Relaxed surfaces of Mn6AgGeN2 (P4/mmm)

Miller indices refer to the conventional cell with roughly a = 4.0 Å, c = 7.9 Å. A slab's termination, or an adsorbate's site, needn't be the most stable one. Unless it was free, the lattice is the bulk crystal's, which may come from another functional.

A (001) slab (2 Ag, 2 Ge, 12 Mn and 4 N atoms, net moment 0.4 μB), relaxed in r2SCAN with the first 10 atoms held:
20
Lattice="4.019 0 0 0 4.0977 0 0 0 28.1713" pbc="T T F"
Mn 0 0 5.85
Ag 2.009 2.049 5.926
N 0 0 7.923
Mn 2.009 0 7.863
Mn 0 2.049 8.043
Mn 0 0 9.882
Ge 2.009 2.049 9.882
Mn 0 2.049 11.695
Mn 2.009 0 11.837
N 0 0 11.857
Mn 0 0 13.814
Ag 2.009 2.049 13.809
N 0 0 15.774
Mn 2.009 0 15.777
Mn 0 2.049 15.949
Ge 2.009 2.049 17.75
Mn 0 0 17.759
Mn 0 2.049 19.494
N 0 0 19.741
Mn 2.009 0 19.819

A (001) slab with H added as an adsorbate (8 Ag, 8 Ge, 1 H, 48 Mn and 16 N atoms, net moment 1.8 μB), relaxed in r2SCAN with the first 40 atoms held:
81
Lattice="0 8.1955 0 -8.038 -4.0977 0 0 0 28.1713" pbc="T T F"
Mn -4.019 0 5.85
Mn 0 0 5.85
Mn -4.019 4.098 5.85
Mn 0 4.098 5.85
Ag -6.028 -2.049 5.926
Ag -6.028 2.049 5.926
Ag -2.009 2.049 5.926
Ag -2.009 6.147 5.926
Mn -6.028 0 7.863
N -4.019 0 7.923
Mn -2.009 0 7.863
N 0 0 7.923
Mn -6.028 4.098 7.863
N -4.019 4.098 7.923
Mn -2.009 4.098 7.863
N 0 4.098 7.923
Mn -4.019 -2.049 8.043
Mn -4.019 2.049 8.043
Mn 0 2.049 8.043
Mn 0 6.147 8.043
Ge -6.028 -2.049 9.882
Mn -4.019 0 9.882
Mn 0 0 9.882
Ge -6.028 2.049 9.882
Ge -2.009 2.049 9.882
Mn -4.019 4.098 9.882
Mn 0 4.098 9.882
Ge -2.009 6.147 9.882
Mn -4.019 -2.049 11.695
Mn -4.019 2.049 11.695
Mn 0 2.049 11.695
Mn 0 6.147 11.695
Mn -6.028 0 11.837
Mn -2.009 0 11.837
Mn -6.028 4.098 11.837
Mn -2.009 4.098 11.837
N -4.019 0 11.857
N 0 0 11.857
N -4.019 4.098 11.857
N 0 4.098 11.857
Ag -6.023 -2.048 13.818
Mn -8.029 0.003 13.815
Mn -4.022 -0.003 13.816
Ag -6.027 2.049 13.819
Ag -2.008 2.049 13.797
Mn -8.029 4.095 13.815
Mn -4.023 4.101 13.816
Ag -2.007 6.147 13.805
N -8.032 0.005 15.776
Mn -6.024 0.003 15.808
N -4.016 -0.005 15.776
Mn -2.006 -0.007 15.758
N -8.032 4.092 15.776
Mn -6.024 4.095 15.808
N -4.016 4.102 15.776
Mn -2.006 4.106 15.757
Mn -8.021 -2.049 15.919
Mn -4.024 2.049 15.923
Mn -4.03 -2.049 15.964
Mn -8.017 2.049 15.963
Ge -2.001 2.049 17.637
Ge -2.004 6.147 17.718
Ge -6.038 -2.048 17.782
Mn -3.97 0.02 17.773
Mn -0.044 0.022 17.771
Ge -5.999 2.049 17.787
Mn -3.966 4.077 17.773
Mn -0.047 4.076 17.771
Mn -3.955 6.146 19.5
Mn -0.054 6.146 19.496
Mn -3.965 2.048 19.577
Mn -0.02 2.048 19.556
Mn -6.024 0.002 19.792
N -4.011 -0.018 19.757
N -8.037 4.085 19.755
Mn -6.022 4.094 19.791
N -4.009 4.115 19.756
N 0 4.109 19.754
Mn -2.004 0.116 19.969
Mn -2.004 3.977 19.972
H -2.046 2.061 20.506

A (001) slab with H added as an adsorbate (8 Ag, 8 Ge, 1 H, 48 Mn and 16 N atoms, net moment 1.3 μB), relaxed in r2SCAN with the first 40 atoms held:
81
Lattice="0 8.1955 0 -8.038 -4.0977 0 0 0 28.1713" pbc="T T F"
Mn -6.028 0 5.855
N -4.019 0 5.931
Mn -2.009 0 5.855
N 0 0 5.931
Mn -6.028 4.098 5.855
N -4.019 4.098 5.931
Mn -2.009 4.098 5.855
N 0 4.098 5.931
Mn -4.019 -2.049 6.176
Mn -4.019 2.049 6.176
Mn 0 2.049 6.176
Mn 0 6.147 6.176
Ge -6.028 -2.049 7.924
Mn -4.019 0 7.913
Mn 0 0 7.913
Ge -6.028 2.049 7.924
Ge -2.009 2.049 7.924
Mn -4.019 4.098 7.913
Mn 0 4.098 7.913
Ge -2.009 6.147 7.924
Mn -4.019 -2.049 9.737
Mn -4.019 2.049 9.737
Mn 0 2.049 9.737
Mn 0 6.147 9.737
Mn -6.028 0 9.88
N -4.019 0 9.9
Mn -2.009 0 9.88
N 0 0 9.9
Mn -6.028 4.098 9.88
N -4.019 4.098 9.9
Mn -2.009 4.098 9.88
N 0 4.098 9.9
Ag -6.028 -2.049 11.857
Mn -4.019 0 11.857
Mn 0 0 11.857
Ag -6.028 2.049 11.857
Ag -2.009 2.049 11.857
Mn -4.019 4.098 11.857
Mn 0 4.098 11.857
Ag -2.009 6.147 11.857
N -8.036 -4.097 13.813
Mn -6.029 -0.001 13.829
N -4.019 0.001 13.813
Mn -2.007 0.001 13.838
Mn -6.027 4.097 13.819
N -4.02 4.099 13.815
Mn -2.01 4.098 13.842
N 0 4.097 13.821
Mn -4.022 2.051 13.98
Mn 0 2.05 13.99
Mn -4.015 6.148 13.967
Mn -0.001 6.145 13.963
Ge -6.021 -2.044 15.796
Mn -8.027 0.025 15.799
Mn -4.027 -0.007 15.783
Ge -6.035 2.049 15.801
Ge -2.02 2.05 15.797
Mn -8.012 4.07 15.783
Mn -4.039 4.115 15.79
Ge -2.006 6.147 15.808
Mn -0.023 2.042 17.583
Mn -4.044 2.06 17.621
N -8.035 -4.092 17.744
Mn -4.04 -2.043 17.663
N -4.009 0.004 17.743
Mn -8.01 2.048 17.676
N -4.023 4.1 17.749
N -8.034 -0.009 17.772
Mn -6.014 -0.015 17.825
Mn -2.003 -0.013 17.764
Mn -2.015 4.114 17.794
Mn -6.032 4.159 17.86
Ag -6.024 2.075 19.747
Ag -2.046 2.052 19.704
Ag -1.979 6.134 19.745
Mn -8.018 -0.127 19.783
Mn -3.96 0.009 19.816
Mn -0.033 0.038 19.817
Mn -4.01 4.126 19.826
Ag -6.005 -2.02 19.888
H -7.093 -0.859 21.025

A (001) slab with H added as an adsorbate (8 Ag, 8 Ge, 1 H, 48 Mn and 16 N atoms, net moment 1.1 μB), relaxed in r2SCAN with the first 40 atoms held:
81
Lattice="0 8.1955 0 -8.038 -4.0977 0 0 0 28.1713" pbc="T T F"
Mn -6.028 0 5.855
N -4.019 0 5.931
Mn -2.009 0 5.855
N 0 0 5.931
Mn -6.028 4.098 5.855
N -4.019 4.098 5.931
Mn -2.009 4.098 5.855
N 0 4.098 5.931
Mn -4.019 -2.049 6.176
Mn -4.019 2.049 6.176
Mn 0 2.049 6.176
Mn 0 6.147 6.176
Ge -6.028 -2.049 7.924
Mn -4.019 0 7.913
Mn 0 0 7.913
Ge -6.028 2.049 7.924
Ge -2.009 2.049 7.924
Mn -4.019 4.098 7.913
Mn 0 4.098 7.913
Ge -2.009 6.147 7.924
Mn -4.019 -2.049 9.737
Mn -4.019 2.049 9.737
Mn 0 2.049 9.737
Mn 0 6.147 9.737
Mn -6.028 0 9.88
N -4.019 0 9.9
Mn -2.009 0 9.88
N 0 0 9.9
Mn -6.028 4.098 9.88
N -4.019 4.098 9.9
Mn -2.009 4.098 9.88
N 0 4.098 9.9
Ag -6.028 -2.049 11.857
Mn -4.019 0 11.857
Mn 0 0 11.857
Ag -6.028 2.049 11.857
Ag -2.009 2.049 11.857
Mn -4.019 4.098 11.857
Mn 0 4.098 11.857
Ag -2.009 6.147 11.857
Mn -6.029 0 13.829
N -4.019 0 13.815
Mn -2.009 0 13.837
N 0 0 13.822
Mn -6.029 4.098 13.837
N -4.019 4.098 13.815
Mn -2.009 4.098 13.829
N 0 4.098 13.813
Mn -4.019 -2.049 13.978
Mn -4.019 2.049 13.978
Mn 0 2.047 13.979
Mn 0 6.148 13.979
Ge -6.03 -2.051 15.805
Mn -4.03 0 15.788
Mn 0 0 15.804
Ge -2.008 2.047 15.805
Ge -6.03 2.051 15.805
Mn -4.008 4.098 15.788
Mn 0 4.098 15.784
Ge -2.008 6.148 15.805
Mn -4.019 -2.049 17.636
Mn -4.019 2.049 17.636
Mn 0 2.051 17.639
Mn 0 6.144 17.639
N 0 4.098 17.745
Mn -6.034 0 17.808
N -4.029 0 17.751
Mn -2.023 0 17.824
N 0 0 17.784
Mn -6.015 4.098 17.824
N -4.009 4.098 17.751
Mn -2.004 4.098 17.808
Ag -6.033 -2.049 19.755
Mn -4.035 0 19.832
Mn 0 0 19.787
Ag -6.033 2.049 19.755
Ag -2.005 2.049 19.755
Mn -4.003 4.098 19.832
Mn 0 4.098 19.823
Ag -2.005 6.147 19.755
H 0 0 21.402

A (001) slab with N added as an adsorbate (8 Ag, 8 Ge, 48 Mn and 17 N atoms, net moment 1.3 μB), relaxed in r2SCAN with the first 40 atoms held:
81
Lattice="0 8.1955 0 -8.038 -4.0977 0 0 0 28.1713" pbc="T T F"
Mn -4.019 0 5.85
Mn 0 0 5.85
Mn -4.019 4.098 5.85
Mn 0 4.098 5.85
Ag -6.028 -2.049 5.926
Ag -6.028 2.049 5.926
Ag -2.009 2.049 5.926
Ag -2.009 6.147 5.926
Mn -6.028 0 7.863
N -4.019 0 7.923
Mn -2.009 0 7.863
N 0 0 7.923
Mn -6.028 4.098 7.863
N -4.019 4.098 7.923
Mn -2.009 4.098 7.863
N 0 4.098 7.923
Mn -4.019 -2.049 8.043
Mn -4.019 2.049 8.043
Mn 0 2.049 8.043
Mn 0 6.147 8.043
Ge -6.028 -2.049 9.882
Mn -4.019 0 9.882
Mn 0 0 9.882
Ge -6.028 2.049 9.882
Ge -2.009 2.049 9.882
Mn -4.019 4.098 9.882
Mn 0 4.098 9.882
Ge -2.009 6.147 9.882
Mn -4.019 -2.049 11.695
Mn -4.019 2.049 11.695
Mn 0 2.049 11.695
Mn 0 6.147 11.695
Mn -6.028 0 11.837
Mn -2.009 0 11.837
Mn -6.028 4.098 11.837
Mn -2.009 4.098 11.837
N -4.019 0 11.857
N 0 0 11.857
N -4.019 4.098 11.857
N 0 4.098 11.857
Ag -6.023 -2.051 13.821
Mn -8.018 0.005 13.815
Mn -4.038 -0.01 13.815
Ag -6.033 2.047 13.821
Ag -2.009 2.046 13.802
Mn -8.018 4.088 13.815
Mn -4.038 4.103 13.815
Ag -2.009 6.144 13.807
Mn -2.008 -0.011 15.748
Mn -2.008 4.1 15.748
N -8.031 0 15.778
Mn -6.027 -0.004 15.839
N -4.024 -0.009 15.778
N -8.031 4.089 15.778
Mn -6.027 4.093 15.839
N -4.024 4.097 15.778
Mn -8.004 -2.054 15.902
Mn -4.05 2.044 15.902
Mn -4.039 -2.054 15.955
Mn -8.015 2.044 15.955
Ge -2.008 2.043 17.533
Ge -2.008 6.141 17.66
Ge -6.058 -2.055 17.811
Mn -3.947 0.038 17.78
Mn -0.07 0.038 17.78
Ge -5.996 2.043 17.811
Mn -3.947 4.048 17.78
Mn -0.071 4.048 17.78
Mn -3.919 6.139 19.481
Mn -0.098 6.139 19.481
Mn -3.806 2.041 19.714
Mn -0.212 2.041 19.714
Mn -6.028 -0.008 19.761
N -4.013 -0.05 19.751
Mn -6.027 4.091 19.761
N -4.012 4.133 19.752
N -0.005 4.133 19.752
N -0.004 8.145 19.751
Mn -2.009 0.087 20.152
Mn -2.009 3.994 20.154
N -2.009 2.04 20.5

A (001) slab with N added as an adsorbate (8 Ag, 8 Ge, 48 Mn and 17 N atoms, net moment 1.1 μB), relaxed in r2SCAN with the first 40 atoms held:
81
Lattice="0 8.1955 0 -8.038 -4.0977 0 0 0 28.1713" pbc="T T F"
Mn -6.028 0 5.855
N -4.019 0 5.931
Mn -2.009 0 5.855
N 0 0 5.931
Mn -6.028 4.098 5.855
N -4.019 4.098 5.931
Mn -2.009 4.098 5.855
N 0 4.098 5.931
Mn -4.019 -2.049 6.176
Mn -4.019 2.049 6.176
Mn 0 2.049 6.176
Mn 0 6.147 6.176
Ge -6.028 -2.049 7.924
Mn -4.019 0 7.913
Mn 0 0 7.913
Ge -6.028 2.049 7.924
Ge -2.009 2.049 7.924
Mn -4.019 4.098 7.913
Mn 0 4.098 7.913
Ge -2.009 6.147 7.924
Mn -4.019 -2.049 9.737
Mn -4.019 2.049 9.737
Mn 0 2.049 9.737
Mn 0 6.147 9.737
Mn -6.028 0 9.88
N -4.019 0 9.9
Mn -2.009 0 9.88
N 0 0 9.9
Mn -6.028 4.098 9.88
N -4.019 4.098 9.9
Mn -2.009 4.098 9.88
N 0 4.098 9.9
Ag -6.028 -2.049 11.857
Mn -4.019 0 11.857
Mn 0 0 11.857
Ag -6.028 2.049 11.857
Ag -2.009 2.049 11.857
Mn -4.019 4.098 11.857
Mn 0 4.098 11.857
Ag -2.009 6.147 11.857
N -8.037 0 13.813
Mn -6.02 0 13.843
N -4.01 0 13.822
Mn -2.009 0 13.8
N -0.008 0 13.822
Mn -6.036 4.098 13.843
N -4.02 4.098 13.813
Mn -2.009 4.098 13.818
Mn -4.018 -2.048 13.977
Mn -4.018 2.048 13.977
Mn -0.001 2.048 13.977
Mn -0.001 6.147 13.977
Ge -6.028 -2.049 15.788
Mn -3.951 0 15.806
Mn -0.066 0 15.806
Ge -6.028 2.049 15.788
Ge -2.009 2.049 15.82
Mn -4.013 4.098 15.779
Mn -0.004 4.098 15.779
Ge -2.009 6.147 15.82
Mn -4.035 -2.056 17.623
Mn -8.021 -2.042 17.623
Mn -8.021 2.042 17.623
Mn -4.035 2.056 17.623
N -8.011 0 17.73
N -4.045 4.098 17.73
Mn -6.007 0 17.783
N -4.027 0 17.758
N -8.029 4.098 17.759
Mn -6.049 4.098 17.783
Mn -2.009 4.098 17.821
Mn -2.009 0 18.02
Ag -6.029 -2.05 19.722
Ag -6.029 2.05 19.722
Mn -7.966 0 19.789
Mn -4.091 4.098 19.788
Mn -3.97 0 19.861
Mn -0.049 0 19.86
Ag -2.009 2.275 19.874
Ag -2.009 5.921 19.874
N -2.009 0 20.007

A (001) slab (8 Ag, 8 Ge, 48 Mn and 16 N atoms, net moment 1.8 μB), relaxed in r2SCAN with the first 40 atoms held:
80
Lattice="0 8.1955 0 -8.038 -4.0977 0 0 0 28.1713" pbc="T T F"
Mn -4.019 0 5.85
Mn 0 0 5.85
Mn -4.019 4.098 5.85
Mn 0 4.098 5.85
Ag -6.028 -2.049 5.926
Ag -6.028 2.049 5.926
Ag -2.009 2.049 5.926
Ag -2.009 6.147 5.926
Mn -6.028 0 7.863
N -4.019 0 7.923
Mn -2.009 0 7.863
N 0 0 7.923
Mn -6.028 4.098 7.863
N -4.019 4.098 7.923
Mn -2.009 4.098 7.863
N 0 4.098 7.923
Mn -4.019 -2.049 8.043
Mn -4.019 2.049 8.043
Mn 0 2.049 8.043
Mn 0 6.147 8.043
Ge -6.028 -2.049 9.882
Mn -4.019 0 9.882
Mn 0 0 9.882
Ge -6.028 2.049 9.882
Ge -2.009 2.049 9.882
Mn -4.019 4.098 9.882
Mn 0 4.098 9.882
Ge -2.009 6.147 9.882
Mn -4.019 -2.049 11.695
Mn -4.019 2.049 11.695
Mn 0 2.049 11.695
Mn 0 6.147 11.695
Mn -6.028 0 11.837
Mn -2.009 0 11.837
Mn -6.028 4.098 11.837
Mn -2.009 4.098 11.837
N -4.019 0 11.857
N 0 0 11.857
N -4.019 4.098 11.857
N 0 4.098 11.857
Ag -6.028 -2.049 13.808
Mn -4.016 0.001 13.815
Mn -0.002 0.001 13.815
Ag -6.029 2.049 13.808
Ag -2.009 2.049 13.811
Mn -4.016 4.097 13.815
Mn -0.002 4.097 13.815
Ag -2.009 6.147 13.81
N -8.037 -4.098 15.776
N -8.037 -0.001 15.776
Mn -6.027 0 15.772
N -4.018 0 15.776
Mn -2.008 0 15.781
Mn -6.027 4.098 15.772
N -4.018 4.097 15.776
Mn -2.008 4.098 15.781
Mn -4.017 6.146 15.948
Mn 0 6.146 15.948
Mn -8.037 -2.049 15.952
Mn -4.017 2.049 15.953
Ge -6.026 -2.049 17.751
Mn -8.028 0.003 17.763
Mn -4.027 -0.005 17.763
Ge -6.028 2.048 17.751
Ge -2.008 2.048 17.755
Mn -8.028 4.093 17.763
Mn -4.027 4.101 17.763
Ge -2.008 6.146 17.754
Mn -8.037 -2.05 19.493
Mn -4.019 2.048 19.493
Mn -4.013 6.146 19.504
Mn -0.004 6.146 19.504
N -8.036 0.001 19.745
N -4.019 -0.003 19.745
N -8.036 4.095 19.745
N -4.019 4.099 19.745
Mn -6.028 -0.001 19.829
Mn -2.009 0.009 19.82
Mn -6.028 4.097 19.83
Mn -2.009 4.087 19.82
